Relaxed structures from a DFT study of Co at the Σ9 (114)[1-10] symmetric tilt grain boundary in fcc Cu

They can include metastable forms and reference structures, such as a clean host or a free molecule. Learned potentials proposed many of the starting structures, and made any amorphous part.

A periodic cell (CoCu215, net moment 1.8 μB), relaxed in r2SCAN with the first 32 atoms held:
216
Lattice="10.1135 0 0 5.0567 10.727 0 0 0 22.9923" pbc="T T T"
Cu 5.689 7.987 0.037
Cu 8.217 7.987 0.037
Cu 10.745 7.987 0.037
Cu 13.273 7.987 0.037
Cu 3.16 4.641 0.603
Cu 5.689 4.641 0.603
Cu 8.217 4.641 0.603
Cu 10.745 4.641 0.603
Cu 0.632 0.581 1.017
Cu 3.16 0.581 1.017
Cu 5.689 0.581 1.017
Cu 8.217 0.581 1.017
Cu 4.425 6.601 1.585
Cu 6.953 6.601 1.585
Cu 9.481 6.601 1.585
Cu 12.009 6.601 1.585
Cu 0.632 1.237 21.408
Cu 3.16 1.237 21.408
Cu 5.689 1.237 21.408
Cu 8.217 1.237 21.408
Cu 4.425 5.945 21.976
Cu 6.953 5.945 21.976
Cu 9.481 5.945 21.976
Cu 12.009 5.945 21.976
Cu 6.953 10.004 22.389
Cu 9.481 10.004 22.389
Cu 12.009 10.004 22.389
Cu 14.538 10.004 22.389
Cu 1.896 2.623 22.955
Cu 4.425 2.623 22.955
Cu 6.953 2.623 22.955
Cu 9.481 2.623 22.955
Cu 4.425 9.21 2.014
Cu 6.954 9.21 2.014
Cu 9.482 9.21 2.014
Cu 12.01 9.21 2.014
Cu 3.163 2.746 2.145
Cu 5.691 2.746 2.146
Cu 8.219 2.746 2.145
Cu 10.748 2.746 2.145
Cu 3.162 5.034 3.026
Cu 5.691 5.034 3.026
Cu 8.219 5.034 3.026
Cu 10.747 5.034 3.027
Cu 1.897 0.835 3.161
Cu 4.426 0.833 3.159
Cu 6.955 0.833 3.159
Cu 9.483 0.835 3.161
Cu 5.689 7.467 3.577
Cu 8.218 7.465 3.578
Cu 10.746 7.466 3.577
Cu 13.274 7.465 3.578
Cu 1.899 3.26 4.222
Cu 4.427 3.26 4.223
Cu 6.956 3.26 4.223
Cu 9.484 3.26 4.223
Cu 5.692 9.761 4.306
Cu 8.22 9.759 4.305
Cu 10.749 9.759 4.306
Cu 13.277 9.759 4.306
Cu 4.429 5.732 5.044
Cu 6.957 5.732 5.043
Cu 9.486 5.732 5.045
Cu 12.013 5.732 5.044
Cu 3.166 1.407 5.248
Cu 5.693 1.406 5.247
Cu 8.221 1.407 5.249
Cu 10.75 1.409 5.252
Cu 4.429 8.043 5.747
Cu 6.957 8.043 5.746
Cu 9.486 8.044 5.747
Cu 12.014 8.044 5.747
Cu 10.751 3.949 6.247
Cu 3.167 3.953 6.247
Cu 5.694 3.952 6.248
Cu 8.222 3.953 6.246
Cu 6.96 10.352 6.45
Cu 9.487 10.355 6.453
Cu 12.015 10.355 6.453
Cu 14.542 10.353 6.451
Cu 3.167 6.329 7.188
Cu 5.695 6.327 7.189
Cu 8.222 6.329 7.187
Cu 10.752 6.331 7.186
Cu 1.907 2.099 7.276
Cu 4.434 2.098 7.271
Cu 6.959 2.098 7.272
Cu 9.486 2.1 7.278
Cu 5.697 8.619 7.916
Cu 8.226 8.621 7.919
Cu 10.754 8.622 7.919
Cu 13.282 8.621 7.919
Cu 4.432 4.528 8.335
Cu 6.96 4.528 8.335
Cu 9.49 4.528 8.333
Cu 12.014 4.526 8.333
Cu 0.64 0.322 8.465
Cu 3.168 0.326 8.471
Cu 5.697 0.326 8.471
Cu 8.225 0.326 8.472
Cu 3.171 2.617 9.35
Cu 5.695 2.615 9.35
Cu 8.22 2.617 9.353
Co 10.753 2.606 9.377
Cu 4.433 6.878 9.483
Cu 6.96 6.878 9.482
Cu 9.489 6.877 9.482
Cu 12.017 6.877 9.482
Cu 6.961 9.485 9.911
Cu 9.49 9.484 9.913
Cu 12.017 9.484 9.913
Cu 14.547 9.484 9.911
Cu 3.166 4.779 10.477
Cu 5.697 4.779 10.478
Cu 8.228 4.779 10.477
Cu 10.753 4.779 10.483
Cu 0.636 0.709 10.896
Cu 3.166 0.718 10.892
Cu 5.695 0.719 10.893
Cu 8.223 0.718 10.893
Cu 1.905 2.731 11.541
Cu 4.432 2.736 11.534
Cu 6.957 2.735 11.535
Cu 9.483 2.73 11.544
Cu 5.696 8.102 11.462
Cu 8.224 8.099 11.46
Cu 10.753 8.096 11.461
Cu 13.282 8.099 11.46
Cu 4.433 6.081 12.097
Cu 6.961 6.081 12.097
Cu 9.487 6.083 12.101
Cu 12.019 6.082 12.1
Cu 6.959 10.138 12.514
Cu 9.485 10.141 12.511
Cu 12.014 10.141 12.512
Cu 14.54 10.137 12.515
Cu 3.169 4.122 13.082
Cu 5.695 4.123 13.08
Cu 8.22 4.123 13.083
Cu 10.752 4.122 13.079
Cu 3.167 1.511 13.513
Cu 5.693 1.511 13.51
Cu 8.219 1.511 13.514
Cu 10.75 1.509 13.507
Cu 4.431 7.974 13.644
Cu 6.96 7.974 13.644
Cu 9.489 7.978 13.644
Cu 12.017 7.978 13.643
Cu 4.432 5.688 14.524
Cu 6.959 5.689 14.524
Cu 9.489 5.688 14.523
Cu 12.016 5.688 14.523
Cu 5.694 9.889 14.656
Cu 8.222 9.889 14.656
Cu 10.75 9.89 14.655
Cu 13.278 9.889 14.656
Cu 1.902 3.256 15.072
Cu 4.431 3.256 15.075
Cu 6.958 3.256 15.075
Cu 9.488 3.256 15.072
Cu 5.695 7.463 15.722
Cu 8.223 7.462 15.721
Cu 10.751 7.462 15.721
Cu 13.279 7.462 15.721
Cu 1.899 0.963 15.802
Cu 4.428 0.962 15.804
Cu 6.956 0.962 15.805
Cu 9.485 0.963 15.802
Cu 3.166 4.989 16.54
Cu 5.694 4.99 16.541
Cu 8.223 4.99 16.54
Cu 10.751 4.989 16.54
Cu 4.427 9.316 16.745
Cu 6.956 9.316 16.745
Cu 9.484 9.317 16.744
Cu 12.012 9.316 16.744
Cu 3.163 2.679 17.244
Cu 5.692 2.679 17.246
Cu 8.22 2.679 17.244
Cu 10.748 2.679 17.245
Cu 4.428 6.768 17.745
Cu 6.956 6.769 17.745
Cu 9.485 6.768 17.745
Cu 12.013 6.768 17.745
Cu 0.632 0.368 17.948
Cu 3.16 0.369 17.948
Cu 5.689 0.369 17.95
Cu 8.218 0.369 17.948
Cu 4.427 4.396 18.686
Cu 6.956 4.396 18.686
Cu 9.484 4.396 18.686
Cu 12.012 4.396 18.686
Cu 5.689 8.623 18.768
Cu 8.217 8.623 18.768
Cu 10.745 8.623 18.768
Cu 13.274 8.623 18.768
Cu 1.896 2.102 19.415
Cu 4.424 2.103 19.416
Cu 6.953 2.103 19.416
Cu 9.481 2.102 19.416
Cu 3.161 6.196 19.834
Cu 5.689 6.196 19.834
Cu 8.218 6.196 19.834
Cu 10.746 6.196 19.834
Cu 6.952 10.397 19.965
Cu 9.48 10.397 19.966
Cu 12.009 10.397 19.965
Cu 14.537 10.397 19.966
Cu 4.423 8.109 20.847
Cu 6.952 8.109 20.846
Cu 9.48 8.109 20.846
Cu 12.009 8.109 20.846
Cu 3.162 3.847 20.98
Cu 5.69 3.847 20.979
Cu 8.218 3.847 20.979
Cu 10.747 3.847 20.979

A periodic cell (CoCu215, net moment 1.9 μB), relaxed in r2SCAN with the first 32 atoms held:
216
Lattice="10.1135 0 0 5.0567 10.727 0 0 0 22.9923" pbc="T T T"
Cu 5.689 7.987 0.037
Cu 8.217 7.987 0.037
Cu 10.745 7.987 0.037
Cu 13.273 7.987 0.037
Cu 3.16 4.641 0.603
Cu 5.689 4.641 0.603
Cu 8.217 4.641 0.603
Cu 10.745 4.641 0.603
Cu 0.632 0.581 1.017
Cu 3.16 0.581 1.017
Cu 5.689 0.581 1.017
Cu 8.217 0.581 1.017
Cu 4.425 6.601 1.585
Cu 6.953 6.601 1.585
Cu 9.481 6.601 1.585
Cu 12.009 6.601 1.585
Cu 0.632 1.237 21.408
Cu 3.16 1.237 21.408
Cu 5.689 1.237 21.408
Cu 8.217 1.237 21.408
Cu 4.425 5.945 21.976
Cu 6.953 5.945 21.976
Cu 9.481 5.945 21.976
Cu 12.009 5.945 21.976
Cu 6.953 10.004 22.389
Cu 9.481 10.004 22.389
Cu 12.009 10.004 22.389
Cu 14.538 10.004 22.389
Cu 1.896 2.623 22.955
Cu 4.425 2.623 22.955
Cu 6.953 2.623 22.955
Cu 9.481 2.623 22.955
Cu 4.425 9.209 2.014
Cu 6.954 9.21 2.014
Cu 9.482 9.21 2.014
Cu 12.01 9.21 2.014
Cu 3.163 2.746 2.145
Cu 5.691 2.745 2.145
Cu 8.22 2.746 2.145
Cu 10.748 2.746 2.146
Cu 3.162 5.034 3.027
Cu 5.691 5.034 3.026
Cu 8.219 5.034 3.027
Cu 10.748 5.034 3.027
Cu 1.898 0.833 3.159
Cu 4.426 0.833 3.159
Cu 6.954 0.833 3.159
Cu 9.483 0.833 3.159
Cu 5.689 7.465 3.578
Cu 8.217 7.466 3.578
Cu 10.745 7.467 3.578
Cu 13.274 7.466 3.578
Cu 1.898 3.261 4.224
Cu 4.427 3.26 4.223
Cu 6.955 3.26 4.223
Cu 9.484 3.26 4.224
Cu 5.692 9.759 4.305
Cu 8.221 9.759 4.307
Cu 10.748 9.76 4.309
Cu 13.276 9.759 4.306
Cu 4.429 5.733 5.044
Cu 6.957 5.733 5.044
Cu 9.486 5.734 5.044
Cu 12.013 5.734 5.044
Cu 3.165 1.406 5.247
Cu 5.693 1.406 5.247
Cu 8.221 1.406 5.247
Cu 10.75 1.405 5.246
Cu 4.429 8.044 5.748
Cu 6.957 8.045 5.748
Cu 9.486 8.045 5.749
Cu 12.014 8.045 5.749
Cu 3.166 3.953 6.246
Cu 5.694 3.953 6.246
Cu 8.222 3.953 6.246
Cu 10.751 3.953 6.248
Cu 6.959 10.354 6.452
Cu 9.486 10.356 6.455
Cu 12.016 10.356 6.455
Cu 14.543 10.354 6.452
Cu 3.168 6.33 7.187
Cu 5.695 6.329 7.189
Cu 8.223 6.33 7.187
Cu 10.752 6.332 7.189
Cu 1.905 2.098 7.269
Cu 4.432 2.099 7.271
Cu 6.96 2.098 7.271
Cu 9.487 2.098 7.268
Cu 5.698 8.623 7.921
Cu 8.227 8.623 7.922
Cu 10.755 8.625 7.92
Cu 13.283 8.623 7.921
Cu 4.432 4.526 8.333
Cu 6.961 4.526 8.332
Cu 9.487 4.531 8.331
Cu 12.02 4.53 8.331
Cu 0.64 0.327 8.471
Cu 3.168 0.328 8.475
Cu 5.697 0.328 8.474
Cu 8.226 0.327 8.474
Cu 3.168 2.615 9.349
Cu 5.696 2.615 9.35
Cu 8.224 2.615 9.349
Cu 10.752 2.622 9.337
Cu 4.433 6.88 9.478
Cu 6.962 6.88 9.478
Cu 9.49 6.88 9.48
Cu 12.018 6.88 9.48
Cu 6.963 9.491 9.918
Cu 9.491 9.488 9.917
Cu 12.018 9.487 9.916
Cu 14.546 9.491 9.918
Cu 3.172 4.787 10.472
Cu 5.698 4.784 10.473
Cu 8.224 4.787 10.472
Cu 10.755 4.784 10.472
Co 0.639 0.748 10.902
Cu 3.17 0.724 10.903
Cu 5.696 0.723 10.899
Cu 8.222 0.725 10.902
Cu 4.434 2.745 11.531
Cu 6.958 2.745 11.53
Cu 1.907 2.757 11.525
Cu 9.485 2.757 11.525
Cu 5.697 8.091 11.457
Cu 8.226 8.091 11.459
Cu 10.754 8.094 11.46
Cu 13.282 8.09 11.458
Cu 4.436 6.075 12.101
Cu 6.961 6.075 12.101
Cu 9.491 6.076 12.1
Cu 12.019 6.076 12.1
Cu 6.958 10.13 12.509
Cu 9.487 10.136 12.513
Cu 12.014 10.136 12.512
Cu 14.543 10.129 12.509
Cu 3.17 4.122 13.085
Cu 5.697 4.119 13.086
Cu 8.222 4.123 13.085
Cu 10.753 4.121 13.084
Cu 3.163 1.508 13.503
Cu 5.694 1.51 13.508
Cu 8.225 1.508 13.503
Cu 10.751 1.51 13.496
Cu 4.432 7.97 13.643
Cu 6.962 7.97 13.643
Cu 9.489 7.973 13.642
Cu 12.019 7.973 13.642
Cu 4.434 5.686 14.527
Cu 6.96 5.686 14.528
Cu 9.49 5.687 14.525
Cu 12.018 5.687 14.525
Cu 5.694 9.886 14.654
Cu 8.223 9.886 14.654
Cu 10.751 9.887 14.655
Cu 13.28 9.886 14.654
Cu 1.903 3.254 15.075
Cu 4.431 3.252 15.074
Cu 6.961 3.252 15.075
Cu 9.489 3.254 15.075
Cu 5.696 7.462 15.723
Cu 8.225 7.46 15.722
Cu 10.752 7.461 15.721
Cu 13.28 7.46 15.722
Cu 1.899 0.961 15.801
Cu 4.428 0.96 15.8
Cu 6.958 0.96 15.801
Cu 9.486 0.961 15.801
Cu 3.167 4.988 16.542
Cu 5.695 4.987 16.542
Cu 8.224 4.988 16.542
Cu 10.752 4.988 16.542
Cu 4.428 9.316 16.743
Cu 6.957 9.316 16.743
Cu 9.485 9.315 16.744
Cu 12.013 9.315 16.744
Cu 3.164 2.677 17.244
Cu 5.692 2.677 17.245
Cu 8.221 2.677 17.244
Cu 10.749 2.677 17.245
Cu 4.429 6.768 17.745
Cu 6.957 6.768 17.745
Cu 9.486 6.768 17.745
Cu 12.013 6.768 17.745
Cu 0.633 0.367 17.948
Cu 3.162 0.367 17.948
Cu 5.69 0.367 17.947
Cu 8.218 0.368 17.948
Cu 4.428 4.394 18.687
Cu 6.956 4.395 18.687
Cu 9.485 4.395 18.686
Cu 12.013 4.395 18.686
Cu 5.69 8.622 18.768
Cu 8.218 8.622 18.767
Cu 10.746 8.622 18.769
Cu 13.275 8.622 18.767
Cu 1.896 2.101 19.415
Cu 4.425 2.101 19.415
Cu 6.953 2.101 19.415
Cu 9.481 2.101 19.415
Cu 3.162 6.195 19.834
Cu 5.69 6.195 19.834
Cu 8.219 6.196 19.834
Cu 10.747 6.195 19.834
Cu 6.953 10.397 19.966
Cu 9.481 10.396 19.965
Cu 12.009 10.396 19.965
Cu 14.537 10.397 19.965
Cu 4.424 8.109 20.846
Cu 6.953 8.109 20.846
Cu 9.481 8.109 20.846
Cu 12.01 8.109 20.846
Cu 3.162 3.846 20.979
Cu 5.69 3.847 20.979
Cu 8.218 3.847 20.979
Cu 10.747 3.846 20.979

A periodic cell (CoCu215, net moment 1.9 μB), relaxed in r2SCAN with the first 32 atoms held:
216
Lattice="10.1135 0 0 5.0567 10.727 0 0 0 22.9923" pbc="T T T"
Cu 5.689 7.987 0.037
Cu 8.217 7.987 0.037
Cu 10.745 7.987 0.037
Cu 13.273 7.987 0.037
Cu 3.16 4.641 0.603
Cu 5.689 4.641 0.603
Cu 8.217 4.641 0.603
Cu 10.745 4.641 0.603
Cu 0.632 0.581 1.017
Cu 3.16 0.581 1.017
Cu 5.689 0.581 1.017
Cu 8.217 0.581 1.017
Cu 4.425 6.601 1.585
Cu 6.953 6.601 1.585
Cu 9.481 6.601 1.585
Cu 12.009 6.601 1.585
Cu 0.632 1.237 21.408
Cu 3.16 1.237 21.408
Cu 5.689 1.237 21.408
Cu 8.217 1.237 21.408
Cu 4.425 5.945 21.976
Cu 6.953 5.945 21.976
Cu 9.481 5.945 21.976
Cu 12.009 5.945 21.976
Cu 6.953 10.004 22.389
Cu 9.481 10.004 22.389
Cu 12.009 10.004 22.389
Cu 14.538 10.004 22.389
Cu 1.896 2.623 22.955
Cu 4.425 2.623 22.955
Cu 6.953 2.623 22.955
Cu 9.481 2.623 22.955
Cu 4.425 9.21 2.014
Cu 6.953 9.21 2.014
Cu 9.482 9.21 2.014
Cu 12.01 9.21 2.014
Cu 3.163 2.746 2.145
Cu 5.691 2.746 2.145
Cu 8.219 2.746 2.145
Cu 10.747 2.746 2.145
Cu 3.162 5.034 3.026
Cu 5.691 5.033 3.026
Cu 8.219 5.033 3.026
Cu 10.747 5.034 3.026
Cu 1.898 0.835 3.159
Cu 4.427 0.833 3.16
Cu 6.955 0.834 3.16
Cu 9.482 0.833 3.16
Cu 5.689 7.466 3.577
Cu 8.217 7.466 3.576
Cu 10.746 7.466 3.578
Cu 13.274 7.466 3.578
Cu 1.898 3.261 4.222
Cu 4.428 3.26 4.222
Cu 6.955 3.261 4.224
Cu 9.483 3.26 4.223
Cu 5.692 9.759 4.306
Cu 8.22 9.76 4.306
Cu 10.749 9.759 4.308
Cu 13.276 9.759 4.307
Cu 4.43 5.732 5.042
Cu 6.957 5.732 5.043
Cu 9.485 5.733 5.043
Cu 12.014 5.733 5.043
Cu 3.164 1.407 5.247
Cu 5.693 1.408 5.248
Cu 8.222 1.407 5.248
Cu 10.75 1.407 5.248
Cu 4.431 8.044 5.747
Cu 6.958 8.044 5.747
Cu 9.484 8.045 5.746
Cu 12.015 8.043 5.751
Cu 3.166 3.951 6.244
Cu 5.693 3.954 6.249
Cu 8.223 3.954 6.249
Cu 10.75 3.952 6.245
Cu 6.958 10.355 6.452
Cu 9.486 10.356 6.452
Cu 12.015 10.357 6.452
Cu 14.544 10.355 6.452
Cu 3.17 6.327 7.186
Cu 5.698 6.328 7.187
Cu 8.222 6.328 7.188
Cu 10.749 6.328 7.187
Cu 1.903 2.098 7.272
Cu 4.431 2.099 7.273
Cu 6.96 2.1 7.273
Cu 9.489 2.1 7.273
Cu 5.7 8.622 7.918
Cu 8.224 8.622 7.918
Cu 10.753 8.624 7.916
Cu 13.285 8.624 7.917
Cu 4.431 4.527 8.338
Cu 6.96 4.526 8.336
Cu 9.491 4.528 8.337
Cu 12.018 4.524 8.331
Cu 0.639 0.325 8.472
Cu 3.168 0.325 8.472
Cu 5.695 0.327 8.471
Cu 8.225 0.327 8.471
Cu 3.166 2.614 9.352
Cu 5.695 2.613 9.351
Cu 8.224 2.614 9.35
Cu 10.753 2.615 9.352
Co 12.016 6.886 9.445
Cu 4.437 6.877 9.478
Cu 6.96 6.877 9.482
Cu 9.483 6.877 9.481
Cu 6.961 9.485 9.915
Cu 9.492 9.482 9.914
Cu 12.019 9.487 9.914
Cu 14.545 9.482 9.914
Cu 3.166 4.781 10.48
Cu 5.698 4.778 10.478
Cu 8.227 4.779 10.478
Cu 10.759 4.784 10.478
Cu 0.637 0.718 10.894
Cu 3.168 0.717 10.894
Cu 5.696 0.719 10.896
Cu 8.223 0.72 10.896
Cu 1.903 2.733 11.534
Cu 4.431 2.737 11.532
Cu 6.96 2.738 11.532
Cu 9.489 2.738 11.531
Cu 5.696 8.095 11.46
Cu 8.225 8.096 11.461
Cu 10.757 8.086 11.456
Cu 13.279 8.086 11.457
Cu 4.434 6.076 12.101
Cu 6.963 6.078 12.098
Cu 9.491 6.076 12.101
Cu 12.019 6.07 12.116
Cu 6.958 10.138 12.511
Cu 9.487 10.136 12.511
Cu 12.014 10.137 12.512
Cu 14.542 10.136 12.511
Cu 3.168 4.115 13.086
Cu 5.696 4.119 13.082
Cu 8.225 4.119 13.082
Cu 10.753 4.115 13.085
Cu 3.166 1.508 13.51
Cu 5.694 1.51 13.509
Cu 8.222 1.51 13.509
Cu 10.75 1.508 13.51
Cu 4.432 7.974 13.642
Cu 6.96 7.974 13.642
Cu 9.49 7.974 13.641
Cu 12.017 7.973 13.643
Cu 4.431 5.686 14.525
Cu 6.96 5.686 14.523
Cu 9.49 5.686 14.525
Cu 12.017 5.684 14.533
Cu 5.694 9.886 14.655
Cu 8.222 9.887 14.654
Cu 10.751 9.887 14.654
Cu 13.279 9.887 14.654
Cu 1.903 3.252 15.077
Cu 4.432 3.253 15.076
Cu 6.96 3.255 15.074
Cu 9.487 3.253 15.076
Cu 5.695 7.461 15.72
Cu 8.223 7.461 15.72
Cu 10.752 7.461 15.721
Cu 13.28 7.461 15.721
Cu 1.9 0.96 15.804
Cu 4.428 0.96 15.802
Cu 6.957 0.961 15.802
Cu 9.485 0.96 15.802
Cu 3.168 4.987 16.544
Cu 5.695 4.989 16.541
Cu 8.223 4.989 16.541
Cu 10.75 4.987 16.544
Cu 4.428 9.315 16.743
Cu 6.956 9.315 16.744
Cu 9.484 9.315 16.744
Cu 12.013 9.316 16.744
Cu 3.164 2.676 17.246
Cu 5.692 2.678 17.245
Cu 8.22 2.678 17.245
Cu 10.748 2.676 17.246
Cu 4.428 6.768 17.744
Cu 6.957 6.768 17.745
Cu 9.484 6.768 17.744
Cu 12.013 6.767 17.745
Cu 0.632 0.366 17.949
Cu 3.161 0.366 17.949
Cu 5.689 0.367 17.948
Cu 8.218 0.367 17.948
Cu 4.428 4.395 18.688
Cu 6.956 4.395 18.686
Cu 9.484 4.395 18.688
Cu 12.012 4.394 18.687
Cu 5.689 8.622 18.768
Cu 8.218 8.622 18.768
Cu 10.746 8.622 18.768
Cu 13.274 8.622 18.768
Cu 1.896 2.101 19.416
Cu 4.424 2.101 19.416
Cu 6.953 2.102 19.415
Cu 9.481 2.101 19.416
Cu 3.162 6.196 19.834
Cu 5.69 6.196 19.834
Cu 8.218 6.196 19.834
Cu 10.746 6.196 19.834
Cu 6.952 10.396 19.966
Cu 9.481 10.396 19.966
Cu 12.009 10.397 19.965
Cu 14.537 10.396 19.966
Cu 4.424 8.109 20.847
Cu 6.952 8.109 20.846
Cu 9.481 8.109 20.846
Cu 12.009 8.109 20.846
Cu 3.162 3.847 20.979
Cu 5.69 3.847 20.979
Cu 8.218 3.847 20.979
Cu 10.747 3.846 20.979

A periodic cell (CoCu215, net moment 1.9 μB), relaxed in r2SCAN with the first 32 atoms held:
216
Lattice="10.1135 0 0 5.0567 10.727 0 0 0 22.9923" pbc="T T T"
Cu 5.689 7.987 0.037
Cu 8.217 7.987 0.037
Cu 10.745 7.987 0.037
Cu 13.273 7.987 0.037
Cu 3.16 4.641 0.603
Cu 5.689 4.641 0.603
Cu 8.217 4.641 0.603
Cu 10.745 4.641 0.603
Cu 0.632 0.581 1.017
Cu 3.16 0.581 1.017
Cu 5.689 0.581 1.017
Cu 8.217 0.581 1.017
Cu 4.425 6.601 1.585
Cu 6.953 6.601 1.585
Cu 9.481 6.601 1.585
Cu 12.009 6.601 1.585
Cu 0.632 1.237 21.408
Cu 3.16 1.237 21.408
Cu 5.689 1.237 21.408
Cu 8.217 1.237 21.408
Cu 4.425 5.945 21.976
Cu 6.953 5.945 21.976
Cu 9.481 5.945 21.976
Cu 12.009 5.945 21.976
Cu 6.953 10.004 22.389
Cu 9.481 10.004 22.389
Cu 12.009 10.004 22.389
Cu 14.538 10.004 22.389
Cu 1.896 2.623 22.955
Cu 4.425 2.623 22.955
Cu 6.953 2.623 22.955
Cu 9.481 2.623 22.955
Cu 4.425 9.21 2.014
Cu 6.954 9.21 2.014
Cu 9.483 9.21 2.015
Cu 12.01 9.21 2.015
Cu 3.163 2.745 2.146
Cu 5.691 2.745 2.146
Cu 8.219 2.745 2.146
Cu 10.748 2.745 2.145
Cu 3.163 5.033 3.026
Cu 5.691 5.034 3.027
Cu 8.218 5.033 3.026
Cu 10.747 5.034 3.026
Cu 1.898 0.833 3.159
Cu 4.427 0.832 3.16
Cu 6.954 0.832 3.16
Cu 9.483 0.833 3.159
Cu 5.689 7.465 3.578
Cu 8.217 7.465 3.578
Cu 10.746 7.465 3.578
Cu 13.275 7.465 3.577
Cu 1.899 3.26 4.222
Cu 4.427 3.261 4.224
Cu 6.955 3.26 4.224
Cu 9.484 3.26 4.222
Cu 5.692 9.758 4.307
Cu 8.219 9.759 4.307
Cu 10.749 9.757 4.311
Cu 13.278 9.758 4.307
Cu 4.428 5.733 5.045
Cu 6.957 5.733 5.045
Cu 9.484 5.73 5.042
Cu 12.015 5.73 5.042
Cu 3.165 1.406 5.248
Cu 5.693 1.408 5.248
Cu 8.221 1.406 5.248
Cu 10.749 1.406 5.248
Cu 4.431 8.043 5.748
Cu 6.956 8.044 5.749
Cu 9.484 8.042 5.749
Cu 12.017 8.041 5.749
Cu 10.75 3.948 6.245
Cu 3.165 3.953 6.247
Cu 5.694 3.954 6.248
Cu 8.222 3.953 6.247
Cu 6.957 10.355 6.453
Cu 9.488 10.354 6.454
Cu 12.013 10.354 6.454
Cu 14.544 10.355 6.453
Cu 3.164 6.329 7.191
Cu 5.695 6.329 7.19
Cu 8.225 6.329 7.191
Cu 10.752 6.319 7.181
Cu 1.903 2.098 7.273
Cu 4.431 2.1 7.273
Cu 6.959 2.1 7.272
Cu 9.487 2.097 7.273
Cu 5.697 8.622 7.921
Cu 8.222 8.622 7.922
Co 10.754 8.619 7.924
Cu 13.287 8.623 7.921
Cu 4.431 4.526 8.335
Cu 6.96 4.527 8.335
Cu 9.489 4.524 8.335
Cu 12.017 4.524 8.335
Cu 0.639 0.325 8.472
Cu 3.169 0.325 8.471
Cu 5.696 0.331 8.475
Cu 8.223 0.325 8.471
Cu 3.166 2.614 9.351
Cu 5.695 2.618 9.352
Cu 8.223 2.614 9.351
Cu 10.751 2.613 9.35
Cu 4.433 6.877 9.482
Cu 6.96 6.877 9.482
Cu 9.491 6.878 9.478
Cu 12.017 6.878 9.479
Cu 6.96 9.488 9.917
Cu 9.487 9.488 9.918
Cu 12.021 9.488 9.918
Cu 14.548 9.487 9.917
Cu 3.169 4.781 10.477
Cu 5.697 4.783 10.477
Cu 8.226 4.781 10.477
Cu 10.754 4.777 10.479
Cu 0.638 0.721 10.896
Cu 3.166 0.721 10.897
Cu 5.695 0.722 10.899
Cu 8.224 0.721 10.897
Cu 1.903 2.738 11.533
Cu 4.431 2.739 11.532
Cu 6.96 2.74 11.532
Cu 9.488 2.739 11.532
Cu 5.697 8.095 11.46
Cu 8.225 8.096 11.461
Cu 10.753 8.095 11.458
Cu 13.282 8.096 11.462
Cu 4.432 6.08 12.1
Cu 6.963 6.079 12.1
Cu 9.49 6.079 12.099
Cu 12.018 6.079 12.099
Cu 6.958 10.138 12.511
Cu 9.485 10.139 12.513
Cu 12.015 10.139 12.513
Cu 14.542 10.138 12.511
Cu 3.167 4.12 13.082
Cu 5.696 4.122 13.081
Cu 8.224 4.12 13.082
Cu 10.752 4.121 13.082
Cu 3.165 1.512 13.511
Cu 5.694 1.511 13.509
Cu 8.222 1.512 13.511
Cu 10.75 1.511 13.508
Cu 4.432 7.975 13.643
Cu 6.961 7.975 13.643
Cu 9.49 7.975 13.642
Cu 12.016 7.975 13.642
Cu 4.432 5.688 14.524
Cu 6.96 5.688 14.524
Cu 9.489 5.688 14.523
Cu 12.017 5.688 14.523
Cu 5.694 9.889 14.654
Cu 8.222 9.888 14.656
Cu 10.75 9.889 14.655
Cu 13.279 9.889 14.655
Cu 1.902 3.256 15.075
Cu 4.432 3.255 15.074
Cu 6.959 3.255 15.074
Cu 9.488 3.256 15.074
Cu 5.695 7.462 15.722
Cu 8.223 7.462 15.721
Cu 10.752 7.462 15.722
Cu 13.28 7.463 15.721
Cu 1.899 0.962 15.803
Cu 4.428 0.962 15.803
Cu 6.956 0.962 15.803
Cu 9.485 0.962 15.803
Cu 3.166 4.989 16.54
Cu 5.694 4.989 16.541
Cu 8.223 4.989 16.54
Cu 10.751 4.99 16.541
Cu 4.428 9.316 16.744
Cu 6.955 9.317 16.744
Cu 9.484 9.316 16.744
Cu 12.012 9.316 16.744
Cu 3.164 2.679 17.244
Cu 5.692 2.679 17.245
Cu 8.22 2.679 17.244
Cu 10.749 2.679 17.245
Cu 4.428 6.768 17.744
Cu 6.957 6.768 17.745
Cu 9.485 6.768 17.745
Cu 12.013 6.768 17.745
Cu 0.632 0.368 17.949
Cu 3.161 0.368 17.948
Cu 5.689 0.368 17.948
Cu 8.218 0.368 17.948
Cu 4.427 4.396 18.686
Cu 6.956 4.396 18.686
Cu 9.484 4.396 18.686
Cu 12.012 4.396 18.686
Cu 5.689 8.622 18.768
Cu 8.217 8.623 18.768
Cu 10.746 8.623 18.768
Cu 13.274 8.623 18.768
Cu 1.896 2.102 19.415
Cu 4.424 2.102 19.416
Cu 6.953 2.102 19.415
Cu 9.481 2.102 19.415
Cu 3.161 6.196 19.834
Cu 5.69 6.196 19.833
Cu 8.218 6.196 19.834
Cu 10.746 6.196 19.834
Cu 6.952 10.397 19.965
Cu 9.48 10.397 19.965
Cu 12.009 10.397 19.965
Cu 14.537 10.397 19.965
Cu 4.424 8.109 20.846
Cu 6.952 8.109 20.846
Cu 9.481 8.109 20.846
Cu 12.009 8.109 20.846
Cu 3.162 3.847 20.98
Cu 5.69 3.847 20.979
Cu 8.218 3.847 20.979
Cu 10.746 3.847 20.979
